Relaxed structures: P4/mbm Hf3Si2(100) on I4/mcm Co2B(211)

2 cells of Hf3Si2(100) on 2 of Co2B(211), with [001] along [11-3]; the film is strained by +3.8% and −0.6% in the plane and −0.4% along its normal. The learned potential PET-MAD placed the film on the substrate, for up to three pairs of terminations. DFT then relaxed up to 6 Å on each side of the interface, with the rest of the substrate held and the rest of the film rigid, and the same atoms of each slab alone.

The interface (24 B, 48 Co, 24 Hf and 16 Si atoms), relaxed in r2SCAN+rVV10:
112
Lattice="3.3175 6.4487 0 -4.8249 6.4487 0 0 0 38.4" pbc="T T F"
B 0.905 3.121 6.935
B 0.151 9.569 6.935
Co -1.024 6.096 7.094
Co 3.047 6.096 7.094
Co -1.131 3.426 7.412
Co -2.99 7.739 7.433
Co 1.081 7.739 7.433
Co -1.884 9.875 7.412
Co -3.097 5.068 7.752
Co 0.974 5.068 7.752
B -0.201 1.595 7.911
B -0.955 8.044 7.911
B -2.06 6.518 8.886
B 2.011 6.518 8.886
Co 0.836 3.045 9.046
Co 0.082 9.494 9.046
Co -1.131 4.687 9.385
Co -4.096 6.824 9.364
Co -0.025 6.824 9.364
Co -1.884 11.136 9.385
Co -1.237 2.017 9.703
Co -1.991 8.466 9.703
B -3.166 4.993 9.862
B 0.905 4.993 9.862
B -0.201 3.467 10.838
B -0.954 9.916 10.838
Co -2.13 6.443 10.997
Co 1.942 6.443 10.997
Co 0.729 1.636 11.336
Co -2.236 3.773 11.315
Co 1.835 3.773 11.315
Co -0.025 8.085 11.336
Co -0.131 5.415 11.654
Co -0.885 11.864 11.654
B -1.307 1.942 11.813
B -2.06 8.39 11.813
B -3.166 6.865 12.789
B 0.905 6.865 12.789
Co -0.993 9.827 12.925
Co -0.27 3.392 12.956
Co -0.376 0.724 13.261
Co -2.226 5.026 13.292
Co 1.821 5.049 13.27
Co -1.12 7.168 13.272
Co -3.088 8.819 13.601
Co 0.985 8.8 13.627
B -0.2 5.344 13.779
B -0.957 11.778 13.755
B -2.018 10.309 14.606
B -1.305 3.807 14.798
Co -3.214 6.782 14.88
Co 0.827 6.796 14.946
Co -0.406 1.979 15.223
Co 0.721 4.116 15.206
Co -1.067 8.414 15.246
Co -0.003 10.544 15.201
Co 2.819 5.798 15.529
Co -1.244 5.744 15.588
B -3.178 8.697 15.688
B 0.918 8.746 15.835
B -4.245 7.23 16.633
Co -2.097 10.171 16.605
B -0.152 7.171 16.839
Co -1.399 3.784 17.059
Co -2.2 7.564 17.149
Co -3.417 5.346 17.159
Co 0.688 5.294 17.312
Co 1.891 7.544 17.258
Co 0.634 2.719 17.427
B 2.678 5.734 17.618
B -1.343 5.78 17.662
Co -0.119 9.074 17.734
Hf -2.267 10.184 19.005
Si -2.779 4.456 19.139
Hf -3.947 7.035 19.054
Si -1.221 7.577 19.203
Hf -0.445 3.234 19.787
Hf 1.271 6.457 19.808
Si -2.766 8.448 20.992
Si -1.13 11.66 20.961
Hf -0.042 9.118 21.221
Hf -1.711 5.881 21.29
Hf -0.143 1.052 22.258
Hf 1.505 4.301 22.261
Si -1.196 3.591 22.602
Si 0.468 6.842 22.605
Hf -1.958 8.061 23.506
Hf -0.316 11.256 23.502
Si 0.412 2.816 24.345
Si 2.071 6.04 24.345
Hf -0.673 5.377 24.688
Hf 0.986 8.602 24.688
Hf -3.915 6.99 25.749
Hf -2.256 10.215 25.749
Si -2.83 4.428 26.094
Si -1.171 7.652 26.094
Hf -0.39 3.211 26.932
Hf 1.269 6.435 26.932
Si -2.773 8.439 27.82
Si -1.114 11.664 27.82
Hf -1.715 5.894 28.177
Hf -0.056 9.118 28.177
Hf -0.136 1.054 29.181
Hf 1.522 4.279 29.181
Si -1.206 3.614 29.519
Si 0.453 6.838 29.519
Hf -1.96 8.058 30.476
Hf -0.301 11.283 30.476
Si 0.329 2.841 31.228
Si 1.988 6.066 31.228
Hf -0.657 5.373 31.473
Hf 1.002 8.598 31.473

The strained slab of P4/mbm Hf3Si2(100) alone (24 Hf and 16 Si atoms), relaxed in r2SCAN+rVV10:
40
Lattice="3.3175 6.4487 0 -4.8249 6.4487 0 0 0 25.6" pbc="T T F"
Hf -3.897 6.984 6.533
Hf -2.23 10.203 6.517
Si -2.914 4.457 6.766
Si -1.261 7.672 6.766
Hf -0.361 3.236 7.552
Hf 1.275 6.414 7.554
Si -2.788 8.447 8.489
Si -1.131 11.665 8.49
Hf -1.698 5.877 8.812
Hf -0.034 9.098 8.807
Hf -0.118 1.047 9.846
Hf 1.539 4.271 9.851
Si -1.183 3.595 10.196
Si 0.477 6.82 10.197
Hf -1.956 8.037 11.079
Hf -0.297 11.259 11.079
Si 0.428 2.802 11.932
Si 2.087 6.026 11.932
Hf -0.656 5.363 12.275
Hf 1.003 8.588 12.275
Hf -3.899 6.976 13.336
Hf -2.24 10.201 13.336
Si -2.813 4.413 13.681
Si -1.154 7.638 13.681
Hf -0.373 3.197 14.519
Hf 1.285 6.421 14.519
Si -2.756 8.425 15.407
Si -1.097 11.65 15.407
Hf -1.698 5.88 15.764
Hf -0.04 9.104 15.764
Hf -0.12 1.04 16.768
Hf 1.539 4.264 16.768
Si -1.189 3.6 17.106
Si 0.469 6.824 17.106
Hf -3.602 4.82 18.063
Hf -1.943 8.044 18.063
Si 0.345 2.827 18.815
Si 2.004 6.052 18.815
Hf -0.641 5.359 19.06
Hf 1.018 8.584 19.06

The strained slab of P4/mbm Hf3Si2(100) alone (24 Hf and 16 Si atoms), relaxed in r2SCAN+rVV10:
40
Lattice="3.3175 6.4487 0 -4.8249 6.4487 0 0 0 25.92" pbc="T T F"
Hf -3.818 6.986 6.542
Hf -2.159 10.21 6.542
Si 0.22 4.953 7.242
Si 1.879 8.177 7.242
Hf -2.528 4.279 7.617
Hf -0.87 7.504 7.617
Hf 0.74 2.679 8.69
Hf 2.398 5.904 8.69
Si -3.009 6.559 9.022
Si -1.35 9.783 9.022
Hf -0.586 5.341 9.89
Hf 1.073 8.565 9.89
Si 0.205 0.904 10.765
Si 1.864 4.128 10.765
Hf -3.521 4.788 11.089
Hf -1.862 8.012 11.089
Hf -0.287 3.176 12.166
Hf 1.372 6.401 12.166
Si -1.373 5.739 12.511
Si 0.286 8.963 12.511
Hf -3.815 6.961 13.376
Hf -2.156 10.185 13.376
Si 0.225 4.963 14.243
Si 1.884 8.187 14.243
Hf -2.536 4.303 14.57
Hf -0.877 7.527 14.57
Hf 0.73 2.679 15.646
Hf 2.389 5.903 15.646
Si -3.015 6.571 16.012
Si -1.356 9.795 16.012
Hf -0.583 5.353 16.791
Hf 1.076 8.577 16.791
Si 0.195 0.906 17.77
Si 1.854 4.13 17.77
Hf -3.498 4.783 18.081
Hf -1.839 8.007 18.081
Hf -0.427 3.242 18.974
Hf 1.232 6.466 18.974
Si -1.291 5.707 19.372
Si 0.368 8.932 19.372

The interface (24 B, 48 Co, 24 Hf and 16 Si atoms), relaxed in r2SCAN+rVV10:
112
Lattice="3.3175 6.4487 0 -4.8249 6.4487 0 0 0 38.4" pbc="T T F"
B 0.905 3.121 6.831
B 0.151 9.569 6.831
Co -1.024 6.096 6.99
Co 3.047 6.096 6.99
Co -1.131 3.426 7.308
Co -2.99 7.739 7.329
Co 1.081 7.739 7.329
Co -1.884 9.875 7.308
Co -3.097 5.068 7.647
Co 0.974 5.068 7.647
B -0.201 1.595 7.806
B -0.955 8.044 7.806
B -2.06 6.518 8.782
B 2.011 6.518 8.782
Co 0.836 3.045 8.941
Co 0.082 9.494 8.941
Co -1.131 4.687 9.28
Co -4.096 6.824 9.26
Co -0.025 6.824 9.26
Co -1.884 11.136 9.28
Co -1.237 2.017 9.599
Co -1.991 8.466 9.599
B -3.166 4.993 9.758
B 0.905 4.993 9.758
B -0.201 3.467 10.734
B -0.954 9.916 10.734
Co -2.13 6.443 10.893
Co 1.942 6.443 10.893
Co 0.729 1.636 11.232
Co -2.236 3.773 11.211
Co 1.835 3.773 11.211
Co -0.025 8.085 11.232
Co -0.131 5.415 11.55
Co -0.885 11.864 11.55
B -1.307 1.942 11.709
B -2.06 8.39 11.709
B -3.166 6.865 12.685
B 0.905 6.865 12.685
Co -0.26 3.385 12.831
Co -1.023 9.841 12.848
Co -0.378 0.718 13.156
Co -2.257 5.041 13.177
Co 1.842 5.03 13.19
Co -1.128 7.172 13.16
Co -3.089 8.81 13.501
Co 0.969 8.822 13.508
B -0.201 5.335 13.647
B -0.966 11.788 13.675
B -1.3 3.851 14.566
B -2.051 10.246 14.679
Co -3.237 6.795 14.796
Co 0.827 6.8 14.795
Co -0.374 2.003 15.084
Co 0.741 4.095 15.077
Co -0.043 10.572 15.149
Co -1.121 8.412 15.15
Co -1.263 5.787 15.417
Co 2.835 5.77 15.489
B -3.11 8.729 15.617
B 0.823 8.742 15.664
B -4.245 7.229 16.54
Co -1.436 3.747 16.626
B -0.212 7.241 16.699
Co -2.08 10.213 16.838
Co 0.666 5.351 16.973
Co 1.827 7.59 16.984
Co -3.34 5.384 17.213
Co -2.178 7.548 17.166
Co 0.656 2.647 17.33
B -1.278 5.741 17.471
B 2.69 5.749 17.601
Co -0.157 9.192 17.842
Si -0.045 1.012 18.745
Si 1.548 4.264 18.764
Hf -1.105 3.626 19.085
Hf 0.513 6.809 19.131
Hf -2.562 8.373 19.877
Hf -0.954 11.558 19.923
Si 0.126 9.067 20.431
Si -1.56 5.838 20.5
Hf -0.774 1.382 21.305
Hf 0.892 4.623 21.313
Si -3.163 6.622 22.108
Si -1.496 9.834 22.09
Hf -2.077 4.062 22.486
Hf -0.414 7.288 22.482
Hf 1.184 2.437 23.518
Hf 2.851 5.66 23.52
Si 0.088 5.001 23.884
Si 1.747 8.226 23.884
Hf -2.353 6.223 24.749
Hf -0.695 9.447 24.749
Si 0.027 1.001 25.616
Si 1.686 4.225 25.616
Hf -1.057 3.561 25.959
Hf 0.601 6.785 25.959
Hf -2.638 8.396 26.998
Hf -0.98 11.621 26.998
Si -1.557 5.836 27.346
Si 0.102 9.06 27.346
Hf -0.768 1.389 28.224
Hf 0.891 4.613 28.224
Si -3.167 6.629 29.082
Si -1.508 9.854 29.082
Hf -2.089 4.066 29.417
Hf -0.43 7.291 29.417
Hf 1.185 2.445 30.469
Hf 2.844 5.669 30.469
Si 0.101 5.004 30.83
Si 1.76 8.228 30.83
Hf -2.306 6.192 31.573
Hf -0.647 9.416 31.573

The strained slab of P4/mbm Hf3Si2(100) alone (24 Hf and 16 Si atoms), relaxed in r2SCAN+rVV10:
40
Lattice="3.3175 6.4487 0 -4.8249 6.4487 0 0 0 25.92" pbc="T T F"
Si -0.135 1.076 6.491
Si 1.524 4.3 6.491
Hf -0.973 3.527 6.946
Hf 0.685 6.752 6.946
Hf -2.797 8.465 7.829
Hf -1.138 11.69 7.829
Si -1.627 5.881 8.134
Si 0.032 9.105 8.134
Hf -0.853 1.436 9.117
Hf 0.806 4.66 9.117
Si -3.239 6.666 9.9
Si -1.58 9.891 9.9
Hf -2.155 4.11 10.254
Hf -0.496 7.334 10.254
Hf 1.107 2.492 11.339
Hf 2.766 5.716 11.339
Si 0.001 5.053 11.683
Si 1.66 8.277 11.683
Hf -2.441 6.275 12.548
Hf -0.782 9.499 12.548
Si -0.06 1.053 13.415
Si 1.599 4.277 13.415
Hf -1.145 3.613 13.757
Hf 0.514 6.837 13.757
Hf -2.726 8.448 14.797
Hf -1.067 11.673 14.797
Si -1.644 5.888 15.144
Si 0.015 9.112 15.144
Hf -0.855 1.44 16.022
Hf 0.803 4.665 16.022
Si -3.254 6.681 16.88
Si -1.596 9.906 16.88
Hf -2.176 4.118 17.215
Hf -0.517 7.343 17.215
Hf 1.098 2.497 18.267
Hf 2.756 5.721 18.267
Si 0.014 5.056 18.628
Si 1.673 8.28 18.628
Hf -2.393 6.244 19.372
Hf -0.734 9.468 19.372
